Relaxed structures from a DFT study of interstitial H in amorphous In-Ga-Zn oxide (In:Ga:Zn = 3:2:1)

They can include metastable forms and reference structures, such as a clean host or a free molecule. Learned potentials proposed many of the starting structures, and made any amorphous part.

A periodic cell (Ga24HIn36O102Zn12, charge +1), relaxed in r2SCAN:
175
Lattice="13.0773 0 0 0 13.0773 0 0 0 13.0773" pbc="T T T"
In 1.573 0.655 0.012
O 7.27 1.095 0.01
In 1.058 3.935 0.311
O 5.338 6.76 0.473
In 10.578 9.414 0.534
O 0.888 10.476 0.544
Ga 11.77 1.307 0.685
In 8.708 12.761 0.823
In 8.966 5.131 0.928
O 12.58 8.218 0.946
O 2.916 4.836 1.05
O 3.186 8.941 1.069
O 2.767 12.425 1.208
O 4.869 1.452 1.441
O 1.887 2.231 1.356
O 7.632 11.086 1.353
O 13.064 0.207 1.475
Zn 7.7 8.478 1.482
In 6.771 2.48 1.567
Ga 1.257 8.792 1.579
O 5.39 4.07 1.812
O 10.948 10.923 2.041
O 11.289 2.45 2.07
O 0.223 4.616 2.118
O 7.878 6.605 2.136
O 10.478 5.827 2.155
In 12.412 6.496 2.243
In 3.612 2.966 2.303
O 8.462 3.567 2.293
In 12.953 11.374 2.283
O 1.4 7.097 2.439
O 9.555 8.696 2.41
O 6.072 9.189 2.377
Zn 4.222 12.914 2.363
In 5.964 5.958 2.48
O 9.027 0.596 2.604
Ga 2.667 5.789 2.629
Ga 4.308 8.649 2.608
Ga 9.633 2.282 2.846
Zn 1.262 0.92 2.955
O 4.176 6.848 3.122
Ga 6.792 10.822 3.143
Ga 12.493 3.387 3.155
O 0.805 9.701 3.152
O 5.802 12.412 3.297
Ga 10.044 10.139 3.485
O 3.14 1.052 3.602
O 6.593 2.15 3.747
In 9.528 6.939 3.69
O 2.957 4.34 3.857
O 8.561 11.077 3.997
O 0.501 2.274 4.067
O 3.679 9.556 4.075
O 0.674 12.309 4.095
O 11.864 7 4.268
O 6.315 5.158 4.413
Zn 9.233 12.955 4.4
Ga 6.233 0.577 4.599
O 11.537 4.016 4.575
Zn 12.848 8.682 4.6
Zn 2.034 10.584 4.583
O 9.38 2.283 4.661
H 10.034 4.663 4.715
In 7.677 3.644 4.764
O 11.197 9.755 4.85
O 9.253 5.214 5.012
O 6.27 10.389 5.01
Zn 1.792 3.344 5.058
Ga 3.257 0.525 5.343
O 10.91 13.046 5.347
O 8.775 8.113 5.371
Ga 4.874 9.34 5.505
Ga 12.74 12.764 5.543
In 4.748 5.745 5.572
O 5.697 7.668 5.678
O 7.666 13.065 5.679
O 4.957 0.952 5.877
In 11.037 2.252 5.905
In 12.095 5.467 5.95
O 1.07 9.433 5.888
O 2.896 11.901 5.855
Zn 7.778 10.941 5.998
O 2.947 6.434 6.079
O 2.463 1.883 6.414
Ga 7.315 7.896 6.502
O 12.752 1.26 6.601
In 10.349 8.888 6.579
O 0.838 3.877 6.735
O 0.372 6.669 6.845
Zn 2.359 8.107 6.758
O 7.998 3.329 6.881
O 3.857 9.471 7.067
O 9.381 10.78 7.101
O 12.658 11.686 7.056
O 11 3.888 7.22
O 4.921 4.325 7.206
O 10.851 6.851 7.215
Zn 1.828 5.414 7.293
In 7.914 1.154 7.401
In 9.418 5.24 7.42
Ga 0.515 10.142 7.536
Ga 3.495 11.363 7.533
O 9.992 1.225 7.64
Ga 0.923 2.186 7.559
In 4.215 2.204 7.579
O 7.742 6.431 7.601
In 10.761 12.334 7.642
O 7.149 9.312 7.689
O 11.919 9.223 8.01
Zn 6.616 3.689 8.123
O 6.104 1.665 8.333
Ga 12.603 7.446 8.279
O 1.263 8.526 8.421
O 5.135 11.254 8.409
O 3.684 0.216 8.522
O 1.919 11.079 8.572
O 7.636 12.649 8.861
O 2.423 5.951 8.99
O 5.386 7.203 8.999
Ga 5.591 12.943 9.004
In 5.419 9.291 9.091
In 8.383 10.6 9.087
In 10.381 2.669 9.168
In 4.369 5.282 9.196
O 0.955 1.448 9.267
O 3.613 3.237 9.281
Ga 7.053 6.558 9.319
O 9.7 4.761 9.49
O 10.435 11.543 9.577
O 6.503 4.768 9.684
O 9.559 8.95 9.756
Zn 11.293 9.777 9.9
In 2.092 12.802 9.91
O 12.173 3.367 10.007
O 12.536 6.659 9.951
O 8.453 2.454 10.079
In 2.077 9.248 10.162
O 11.103 0.922 10.35
O 6.924 9.923 10.466
Ga 12.752 1.722 10.714
O 5.834 0.122 10.787
In 1.669 5.617 10.833
O 4.082 9.096 10.836
O 13.026 9.536 10.797
In 7.784 0.748 10.903
In 11.404 5.088 10.889
O 7.979 6.686 10.873
Ga 3.326 2.685 10.977
In 8.193 4.375 11.038
O 3.932 5.669 11.303
Ga 9.018 8.12 11.287
O 2.151 11.06 11.312
Ga 10.552 12.455 11.312
O 0.381 12.887 11.443
O 3.021 0.877 11.521
O 1.843 3.627 11.468
O 1.841 7.64 11.695
O 8.642 12.086 11.731
In 12.757 7.683 11.93
Ga 0.187 11.032 11.95
O 4.813 2.822 12.029
O 10.663 7.838 12.161
O 11.362 10.986 12.22
O 9.939 4.617 12.259
O 13.072 5.53 12.276
In 3.947 7.568 12.264
In 6.97 10.695 12.376
In 5.041 0.696 12.582
O 12.911 2.178 12.586
In 5.094 4.726 12.828
O 8.421 9.078 12.809
O 7.239 4.337 12.911
O 10.413 0.46 12.973
O 5.155 11.586 12.967
In 3.247 10.814 13.06

A periodic cell (Ga24HIn36O102Zn12, charge +1), relaxed in HSE06:
175
Lattice="13.0773 0 0 0 13.0773 0 0 0 13.0773" pbc="T T T"
In 1.577 0.647 0.009
O 7.255 1.117 0.029
In 1.049 3.927 0.305
O 5.32 6.758 0.472
In 10.583 9.415 0.535
O 0.879 10.479 0.548
Ga 11.778 1.299 0.689
In 8.693 12.8 0.82
In 8.97 5.13 0.925
O 12.597 8.198 0.933
O 2.893 4.83 1.056
O 3.184 8.959 1.06
O 2.791 12.426 1.172
O 1.881 2.225 1.338
O 7.631 11.128 1.341
O 13.073 0.198 1.47
O 4.858 1.46 1.453
Zn 7.692 8.451 1.48
In 6.754 2.47 1.599
Ga 1.258 8.79 1.575
O 5.391 4.069 1.791
O 10.978 10.879 2.045
O 11.291 2.437 2.075
O 0.167 4.616 2.07
O 10.462 5.863 2.143
O 8.466 3.545 2.241
In 12.405 6.501 2.242
O 7.857 6.587 2.15
In 3.59 2.988 2.263
O 6.072 9.213 2.349
In 12.963 11.371 2.281
O 1.397 7.094 2.44
O 9.541 8.691 2.411
Zn 4.206 12.932 2.38
In 5.953 5.936 2.495
O 9.047 0.597 2.605
Ga 2.671 5.797 2.626
Ga 4.317 8.655 2.586
Ga 9.632 2.287 2.841
Zn 1.247 0.925 2.961
Ga 12.482 3.399 3.149
O 4.182 6.857 3.095
O 0.816 9.705 3.146
Ga 6.796 10.833 3.129
O 5.795 12.411 3.309
Ga 10.042 10.125 3.479
O 3.119 1.039 3.61
In 9.516 6.939 3.687
O 6.635 2.144 3.757
O 2.935 4.329 3.823
O 0.501 2.297 4.048
O 8.569 11.08 3.98
O 3.699 9.553 4.061
O 0.639 12.309 4.096
O 11.867 7.002 4.257
O 6.282 5.12 4.423
Zn 9.235 12.958 4.395
Ga 6.232 0.579 4.602
O 11.547 4.034 4.578
Zn 12.848 8.694 4.586
Zn 2.05 10.567 4.594
O 9.397 2.311 4.654
H 10.025 4.668 4.707
In 7.676 3.642 4.795
O 11.186 9.742 4.848
O 9.244 5.212 4.996
O 6.291 10.369 4.996
Zn 1.794 3.338 5.056
Ga 3.259 0.524 5.35
O 8.783 8.111 5.379
O 10.888 13.044 5.378
Ga 4.887 9.333 5.49
Ga 12.717 12.762 5.546
In 4.778 5.754 5.631
O 5.717 7.665 5.685
O 7.666 13.069 5.677
O 4.955 0.968 5.866
In 11.028 2.267 5.917
In 12.083 5.487 5.939
O 1.063 9.432 5.894
O 2.905 11.901 5.858
Zn 7.794 10.949 5.972
O 2.969 6.428 6.101
O 2.473 1.872 6.429
Ga 7.328 7.904 6.514
O 12.746 1.272 6.576
In 10.355 8.891 6.575
O 0.859 3.863 6.743
Zn 2.364 8.109 6.761
O 7.992 3.309 6.886
O 0.362 6.651 6.861
O 3.858 9.475 7.034
O 9.377 10.769 7.104
O 12.642 11.69 7.061
O 10.993 3.903 7.206
O 4.924 4.323 7.231
O 10.846 6.859 7.197
Zn 1.826 5.413 7.304
In 7.91 1.138 7.4
In 9.433 5.251 7.435
Ga 0.51 10.147 7.537
Ga 3.488 11.34 7.534
Ga 0.92 2.173 7.55
In 4.211 2.188 7.599
O 7.756 6.428 7.599
In 10.745 12.327 7.639
O 9.983 1.222 7.655
O 7.147 9.299 7.717
O 11.92 9.221 8.008
Zn 6.613 3.664 8.14
O 6.106 1.649 8.316
Ga 12.606 7.453 8.283
O 1.265 8.53 8.428
O 3.689 0.21 8.529
O 5.099 11.231 8.456
O 1.91 11.085 8.568
O 7.612 12.641 8.857
O 2.429 5.91 9.01
O 5.393 7.2 9.004
Ga 5.585 12.928 9.015
In 5.435 9.285 9.128
In 8.377 10.601 9.086
In 10.367 2.649 9.185
In 4.38 5.277 9.207
O 0.949 1.43 9.258
O 3.66 3.225 9.306
Ga 7.059 6.556 9.31
O 9.711 4.741 9.482
O 10.418 11.554 9.57
O 6.52 4.772 9.685
O 9.552 8.975 9.771
O 12.487 6.678 9.95
Zn 11.29 9.791 9.907
In 2.099 12.799 9.912
O 12.154 3.342 10.004
O 8.463 2.46 10.118
In 2.068 9.24 10.172
O 11.101 0.913 10.367
O 6.927 9.951 10.479
Ga 12.751 1.704 10.71
O 5.82 0.189 10.783
O 7.999 6.703 10.846
O 4.07 9.068 10.829
O 13.029 9.531 10.809
In 7.763 0.768 10.912
In 11.422 5.071 10.87
In 1.705 5.608 10.857
Ga 3.337 2.683 10.995
In 8.216 4.402 11.033
O 3.951 5.666 11.307
Ga 9.023 8.133 11.292
O 2.16 11.046 11.309
Ga 10.539 12.454 11.318
O 0.402 12.875 11.444
O 3.02 0.876 11.524
O 1.855 3.626 11.478
O 1.844 7.627 11.69
O 8.628 12.125 11.734
In 12.755 7.67 11.92
Ga 0.187 11.028 11.955
O 4.8 2.826 12.071
O 9.95 4.674 12.247
O 0.009 5.521 12.236
O 10.671 7.881 12.163
O 11.358 10.987 12.205
In 3.947 7.56 12.26
In 6.988 10.704 12.387
In 5.035 0.697 12.597
O 12.911 2.163 12.578
In 5.137 4.736 12.812
O 8.414 9.079 12.817
O 7.258 4.391 12.883
O 5.161 11.587 12.92
O 10.419 0.446 12.991
In 3.261 10.817 13.044

A periodic cell (Ga24HIn36O102Zn12, charge +1), relaxed in r2SCAN:
175
Lattice="13.0773 0 0 0 13.0773 0 0 0 13.0773" pbc="T T T"
O 7.313 1.035 0.029
In 1.055 3.914 0.269
O 5.346 6.748 0.417
In 10.592 9.347 0.552
O 0.878 10.499 0.563
Ga 11.799 1.29 0.696
In 8.998 5.135 0.937
O 12.571 8.224 0.913
In 8.757 12.722 0.89
O 2.906 4.827 1.003
O 3.197 8.952 1.028
O 2.982 12.392 0.994
O 1.922 2.2 1.287
O 4.892 1.485 1.386
O 7.659 11.049 1.374
O 0.033 0.171 1.463
In 6.812 2.503 1.54
Zn 7.716 8.46 1.544
Ga 1.257 8.826 1.552
O 5.373 4.065 1.738
O 10.897 10.9 2.04
O 11.338 2.421 2.09
O 0.246 4.62 2.083
O 7.867 6.575 2.128
O 10.479 5.842 2.158
In 12.404 6.5 2.223
In 3.609 2.967 2.276
O 8.523 3.571 2.301
In 12.895 11.348 2.295
Zn 4.264 12.918 2.325
In 5.935 5.956 2.421
O 1.389 7.109 2.377
O 6.056 9.203 2.365
O 9.546 8.655 2.453
O 9.094 0.596 2.641
Ga 2.634 5.782 2.584
Ga 4.288 8.66 2.592
Zn 1.282 0.873 2.936
Ga 9.69 2.289 2.899
Ga 12.571 3.37 3.145
O 4.147 6.851 3.071
O 0.787 9.691 3.147
Ga 6.792 10.829 3.16
O 5.87 12.466 3.241
O 3.158 0.975 3.548
Ga 10.012 10.111 3.509
O 6.661 2.229 3.71
O 2.946 4.34 3.822
In 9.483 6.879 3.754
O 0.593 2.244 4.026
O 8.549 11.089 4.016
O 3.661 9.563 4.059
O 0.646 12.287 4.098
O 11.806 7.061 4.216
O 6.265 5.172 4.34
Zn 9.232 12.966 4.447
Ga 6.295 0.653 4.537
In 7.813 3.815 4.645
O 11.66 3.937 4.587
Zn 12.824 8.695 4.607
Zn 2.016 10.588 4.576
O 9.372 2.29 4.707
O 11.191 9.798 4.87
O 6.226 10.443 5.002
Zn 1.781 3.358 5.073
O 9.216 5.359 5.186
Ga 3.279 0.493 5.312
O 8.714 8.231 5.387
O 10.899 13.057 5.393
In 4.678 5.783 5.472
Ga 4.854 9.362 5.497
Ga 12.728 12.757 5.557
O 7.651 0.02 5.698
O 5.665 7.689 5.686
O 4.98 0.995 5.785
In 11.786 5.553 5.824
O 2.923 11.879 5.845
In 11.069 2.309 5.905
O 1.052 9.444 5.879
O 2.869 6.507 5.969
Zn 7.748 10.944 6.005
O 2.497 1.841 6.385
Ga 7.281 7.921 6.527
O 12.748 1.25 6.619
In 10.309 8.937 6.592
Zn 2.376 8.153 6.736
O 7.754 3.408 6.847
O 0.884 3.813 6.763
O 0.207 6.602 6.758
O 4.812 4.402 7.089
O 3.86 9.502 7.072
O 9.355 10.824 7.12
O 12.642 11.69 7.076
H 6.9 3.753 7.178
O 10.87 3.895 7.243
Zn 1.734 5.468 7.153
O 10.748 6.916 7.263
In 7.852 1.207 7.413
In 4.311 2.355 7.359
In 9.297 5.283 7.394
Ga 0.484 10.124 7.527
Ga 0.961 2.149 7.552
Ga 3.477 11.377 7.561
In 10.741 12.377 7.642
O 9.913 1.26 7.652
O 7.658 6.49 7.675
O 7.097 9.375 7.683
O 11.915 9.22 8.008
Ga 12.537 7.404 8.225
O 6.034 1.611 8.28
O 1.257 8.461 8.385
O 3.635 0.171 8.468
O 1.881 11.036 8.568
O 5.064 11.228 8.576
O 2.397 5.769 8.896
O 7.6 12.642 8.926
Ga 5.533 12.947 9.004
In 4.377 5.255 9.068
O 5.333 7.2 9.11
In 8.381 10.593 9.088
In 10.315 2.708 9.153
In 5.435 9.276 9.152
O 0.958 1.455 9.285
O 3.942 3.102 9.322
Ga 6.978 6.464 9.378
O 9.659 4.764 9.496
O 10.454 11.554 9.581
O 6.429 4.678 9.789
O 9.57 8.952 9.759
O 12.536 6.639 9.916
Zn 11.303 9.779 9.887
In 2.061 12.791 9.877
Zn 5.957 2.726 9.993
O 12.127 3.353 9.995
O 8.282 2.446 10.108
In 2.053 9.252 10.118
O 11.024 0.948 10.379
O 6.975 9.849 10.491
O 5.827 0.619 10.672
Ga 12.708 1.72 10.709
In 1.655 5.61 10.759
O 13.03 9.526 10.785
In 7.902 0.637 10.947
In 11.406 5.092 10.869
O 7.957 6.664 10.897
O 4.051 9.167 10.947
Ga 3.275 2.65 10.959
In 8.233 4.421 11.071
O 3.894 5.644 11.249
Ga 9.032 8.087 11.267
O 2.119 11.072 11.282
Ga 10.605 12.42 11.332
O 1.825 3.606 11.4
O 0.341 12.877 11.432
O 3.04 0.864 11.499
O 1.831 7.625 11.624
O 8.692 11.999 11.773
O 4.915 2.852 11.854
In 12.76 7.668 11.899
Ga 0.194 11.009 11.961
O 10.67 7.775 12.136
O 0.015 5.511 12.235
In 3.907 7.52 12.242
O 11.372 10.936 12.229
O 9.975 4.602 12.272
In 7.083 10.592 12.411
In 5.061 0.641 12.586
O 12.908 2.168 12.574
O 5.277 11.583 12.68
In 5.112 4.74 12.767
O 8.47 8.999 12.843
O 7.263 4.295 12.934
In 3.403 10.73 12.872
O 10.448 0.41 12.999
In 1.6 0.582 13.066

A periodic cell (Ga24HIn36O102Zn12, charge +1), relaxed in HSE06:
175
Lattice="13.0773 0 0 0 13.0773 0 0 0 13.0773" pbc="T T T"
O 7.292 1.058 0.033
In 1.04 3.914 0.268
O 5.332 6.752 0.403
In 10.595 9.352 0.555
O 0.876 10.492 0.565
Ga 11.799 1.285 0.699
In 9.003 5.134 0.935
O 12.586 8.201 0.905
In 8.729 12.763 0.876
O 2.872 4.828 1.016
O 3.19 8.966 1.032
O 2.937 12.41 1.037
O 1.905 2.207 1.281
O 4.87 1.5 1.377
O 7.643 11.096 1.359
O 0.03 0.169 1.463
In 6.791 2.508 1.543
Zn 7.707 8.437 1.539
Ga 1.252 8.812 1.559
O 5.368 4.071 1.695
O 0.177 4.619 2.04
O 10.938 10.85 2.05
O 11.33 2.415 2.089
O 7.845 6.557 2.132
In 3.583 3.001 2.233
O 10.461 5.871 2.155
In 12.392 6.503 2.228
O 8.519 3.553 2.259
O 6.056 9.224 2.345
In 12.914 11.351 2.294
Zn 4.25 12.954 2.344
In 5.919 5.94 2.419
O 1.378 7.103 2.4
O 9.53 8.648 2.456
O 9.117 0.586 2.636
Ga 2.637 5.794 2.587
Ga 4.297 8.67 2.584
Zn 1.276 0.873 2.947
Ga 9.678 2.285 2.883
O 4.154 6.862 3.045
Ga 12.552 3.379 3.139
O 0.798 9.698 3.143
Ga 6.792 10.841 3.148
O 5.857 12.468 3.255
Ga 10.011 10.097 3.505
O 3.145 0.984 3.571
O 6.695 2.218 3.695
O 2.926 4.334 3.795
In 9.472 6.873 3.756
O 0.585 2.264 4.006
O 8.557 11.09 3.998
O 3.678 9.559 4.059
O 0.621 12.287 4.105
O 11.814 7.057 4.215
O 6.223 5.131 4.327
Zn 9.24 12.966 4.441
Ga 6.297 0.659 4.536
In 7.803 3.81 4.646
O 11.685 3.955 4.605
Zn 12.824 8.711 4.593
Zn 2.031 10.58 4.593
O 9.395 2.313 4.69
O 11.179 9.784 4.87
O 6.243 10.425 4.992
Zn 1.782 3.344 5.067
O 9.173 5.359 5.171
Ga 3.293 0.499 5.327
O 8.725 8.224 5.4
O 10.886 13.057 5.423
In 4.707 5.792 5.513
Ga 4.868 9.358 5.496
Ga 12.712 12.756 5.566
O 7.653 0.027 5.69
O 5.685 7.687 5.691
O 4.989 1.026 5.779
In 11.821 5.568 5.822
In 11.068 2.32 5.905
O 1.044 9.448 5.889
O 2.936 11.887 5.855
O 2.898 6.495 6.004
Zn 7.764 10.946 5.981
O 2.52 1.833 6.415
Ga 7.295 7.915 6.539
O 12.753 1.266 6.594
In 10.314 8.937 6.588
Zn 2.371 8.152 6.741
O 7.738 3.37 6.823
O 0.92 3.799 6.773
O 0.219 6.587 6.788
O 4.828 4.405 7.111
O 3.856 9.5 7.051
O 9.35 10.813 7.124
O 12.626 11.695 7.088
H 6.9 3.731 7.159
O 10.866 3.892 7.236
Zn 1.749 5.458 7.185
O 10.759 6.914 7.229
In 7.84 1.189 7.411
In 4.329 2.368 7.366
In 9.322 5.287 7.374
Ga 0.479 10.13 7.534
Ga 0.969 2.135 7.551
Ga 3.473 11.362 7.568
In 10.721 12.368 7.645
O 9.897 1.253 7.665
O 7.683 6.471 7.666
O 7.107 9.348 7.709
O 11.907 9.218 8.006
Ga 12.541 7.415 8.231
O 6.029 1.591 8.289
O 1.248 8.467 8.396
O 3.633 0.138 8.504
O 5.081 11.212 8.542
O 1.875 11.035 8.575
O 2.409 5.749 8.932
O 7.601 12.639 8.923
Ga 5.522 12.927 9.012
In 4.392 5.261 9.078
O 5.361 7.19 9.083
In 8.371 10.589 9.087
In 10.303 2.694 9.153
In 5.446 9.27 9.16
O 0.952 1.434 9.283
O 3.955 3.102 9.328
Ga 6.999 6.456 9.363
O 9.663 4.743 9.476
O 10.439 11.559 9.579
O 6.44 4.685 9.805
O 9.554 8.972 9.778
O 12.473 6.669 9.919
Zn 11.295 9.785 9.893
In 2.067 12.781 9.896
Zn 5.967 2.729 9.99
O 12.108 3.328 9.988
O 8.285 2.447 10.132
In 2.046 9.244 10.126
O 11.023 0.936 10.391
O 6.957 9.901 10.5
O 5.827 0.588 10.681
Ga 12.703 1.702 10.702
In 11.421 5.076 10.838
In 1.704 5.602 10.797
O 13.032 9.522 10.798
In 7.89 0.632 10.924
O 7.978 6.676 10.875
O 4.045 9.113 10.871
Ga 3.296 2.647 10.968
In 8.258 4.438 11.061
O 3.921 5.648 11.251
Ga 9.03 8.102 11.282
O 2.138 11.049 11.295
Ga 10.592 12.418 11.339
O 1.854 3.604 11.424
O 0.372 12.863 11.438
O 3.047 0.867 11.517
O 1.836 7.615 11.631
O 4.938 2.855 11.847
O 8.678 12.028 11.779
In 12.757 7.655 11.891
Ga 0.195 11.003 11.966
O 10.674 7.83 12.148
O 0.029 5.501 12.19
In 3.92 7.531 12.219
O 11.374 10.945 12.224
O 9.986 4.666 12.256
In 7.067 10.613 12.421
In 5.068 0.642 12.588
O 12.905 2.154 12.566
In 5.171 4.756 12.728
O 5.239 11.579 12.703
O 8.448 9.014 12.847
O 7.287 4.33 12.909
In 3.356 10.765 12.935
O 10.445 0.404 13.012
In 1.594 0.599 13.07

A periodic cell (Ga24HIn36O102Zn12, charge +1), relaxed in r2SCAN:
175
Lattice="13.0773 0 0 0 13.0773 0 0 0 13.0773" pbc="T T T"
In 1.557 0.627 0.02
O 7.279 1.125 0.041
In 1.077 3.929 0.285
In 10.594 9.383 0.569
O 0.84 10.488 0.586
Ga 11.778 1.31 0.714
In 8.946 5.152 0.945
O 12.615 8.198 0.941
In 8.72 12.773 0.854
O 2.979 4.816 1.021
O 3.141 9.043 1.177
O 2.779 12.425 1.218
O 1.923 2.23 1.322
O 7.643 11.099 1.374
O 13.068 0.198 1.496
O 4.899 1.462 1.478
Zn 7.732 8.543 1.575
Ga 1.278 8.795 1.626
In 6.804 2.421 1.7
O 5.412 4.072 1.852
O 11.325 2.446 2.106
O 0.246 4.61 2.083
O 7.823 6.622 2.144
O 10.923 10.903 2.071
O 10.454 5.857 2.151
In 12.407 6.477 2.234
O 8.472 3.608 2.329
In 12.923 11.363 2.313
In 3.608 2.933 2.353
O 6.075 9.234 2.4
Zn 4.258 12.884 2.351
O 1.408 7.077 2.468
O 9.554 8.666 2.47
O 8.952 0.69 2.612
Ga 2.694 5.788 2.596
Ga 4.313 8.693 2.603
In 6.05 5.838 2.706
Zn 1.312 0.855 2.937
Ga 9.677 2.342 2.887
O 4.258 6.843 2.893
Ga 12.591 3.357 3.16
O 0.769 9.685 3.187
Ga 6.802 10.855 3.174
O 5.843 12.46 3.319
Ga 10.027 10.125 3.53
O 3.183 1.017 3.589
In 9.524 6.876 3.78
O 6.646 2.233 3.859
O 2.972 4.358 3.852
O 0.631 2.247 4.026
O 8.563 11.115 4.013
O 3.665 9.49 4.13
O 0.682 12.29 4.107
O 11.804 7.042 4.231
Zn 9.241 13.011 4.404
Ga 6.26 0.629 4.633
O 11.682 3.941 4.599
O 6.306 5.1 4.594
Zn 12.818 8.682 4.627
Zn 2.023 10.559 4.585
O 9.428 2.257 4.699
In 7.863 3.73 4.862
O 11.188 9.781 4.898
O 6.264 10.391 5.031
Zn 1.794 3.358 5.101
O 9.234 5.358 5.232
Ga 3.258 0.483 5.324
O 8.731 8.213 5.388
O 10.907 13.021 5.363
Ga 4.872 9.344 5.539
Ga 12.733 12.768 5.54
O 7.678 0.003 5.706
In 4.73 5.721 5.71
O 5.668 7.655 5.744
O 4.949 0.916 5.89
In 11.084 2.326 5.941
In 11.804 5.545 5.856
O 1.068 9.416 5.892
O 2.908 11.861 5.851
Zn 7.765 10.984 6.011
O 2.911 6.453 6.07
O 2.469 1.805 6.416
Ga 7.315 7.896 6.523
O 12.764 1.258 6.592
In 10.296 8.952 6.622
O 0.908 3.812 6.795
O 0.215 6.606 6.793
Zn 2.37 8.127 6.78
O 8.02 3.313 6.975
O 3.886 9.47 7.138
O 12.669 11.698 7.066
O 9.343 10.827 7.151
O 10.955 3.936 7.279
O 4.93 4.274 7.267
Zn 1.71 5.457 7.254
O 10.748 6.938 7.29
In 7.95 1.149 7.43
In 9.323 5.289 7.441
Ga 0.484 10.132 7.519
Ga 0.947 2.143 7.581
In 4.209 2.132 7.565
Ga 3.505 11.42 7.554
O 10.026 1.248 7.659
O 7.604 6.466 7.71
O 7.152 9.292 7.734
In 10.773 12.358 7.652
O 11.893 9.25 8.033
Zn 6.643 3.629 8.221
Ga 12.522 7.43 8.247
O 5.255 11.342 8.225
O 6.098 1.64 8.337
O 1.212 8.493 8.385
O 3.651 0.158 8.567
O 1.907 11.064 8.576
O 2.443 5.916 8.937
O 7.684 12.688 8.924
In 5.419 9.385 8.996
Ga 5.614 12.952 9.026
In 8.387 10.635 9.142
In 10.355 2.734 9.164
In 4.322 5.11 9.189
O 0.898 1.421 9.294
O 3.558 3.111 9.272
Ga 6.979 6.578 9.434
O 5.266 7.245 9.43
O 9.633 4.834 9.534
O 10.458 11.563 9.598
O 6.458 4.769 9.732
O 9.54 8.966 9.803
O 12.537 6.643 9.938
Zn 11.28 9.789 9.922
In 2.033 12.792 9.94
O 8.41 2.487 10.074
O 12.132 3.411 10.054
In 1.989 9.334 10.101
O 11.04 0.972 10.397
O 6.885 9.965 10.478
O 4.029 9.363 10.647
Ga 12.702 1.754 10.741
In 1.561 5.577 10.731
O 5.844 0.123 10.81
O 13 9.543 10.826
In 7.8 0.765 10.931
In 11.348 5.137 10.921
Ga 3.274 2.641 10.992
O 7.881 6.737 11.01
In 8.157 4.369 11.081
O 3.857 5.462 11.271
Ga 9.034 8.123 11.331
Ga 10.555 12.467 11.336
O 1.776 3.594 11.42
O 2.083 11.084 11.363
O 2.998 0.841 11.538
In 4.149 7.496 11.466
O 1.926 7.62 11.503
O 0.311 12.892 11.472
O 8.641 12.099 11.757
In 12.817 7.69 11.928
O 4.768 2.788 12.039
Ga 0.147 11.041 12.002
O 10.687 7.804 12.17
O 11.324 10.968 12.245
O 9.909 4.59 12.29
O 13.075 5.549 12.275
In 6.973 10.711 12.4
In 5.045 0.697 12.606
O 12.901 2.186 12.61
H 6.382 6.899 12.589
O 7.174 4.459 12.924
In 4.991 4.668 12.896
O 8.43 9.075 12.852
O 10.428 0.446 13.014
O 5.504 6.928 13.017
O 5.151 11.593 12.997
In 3.241 10.793 13.07
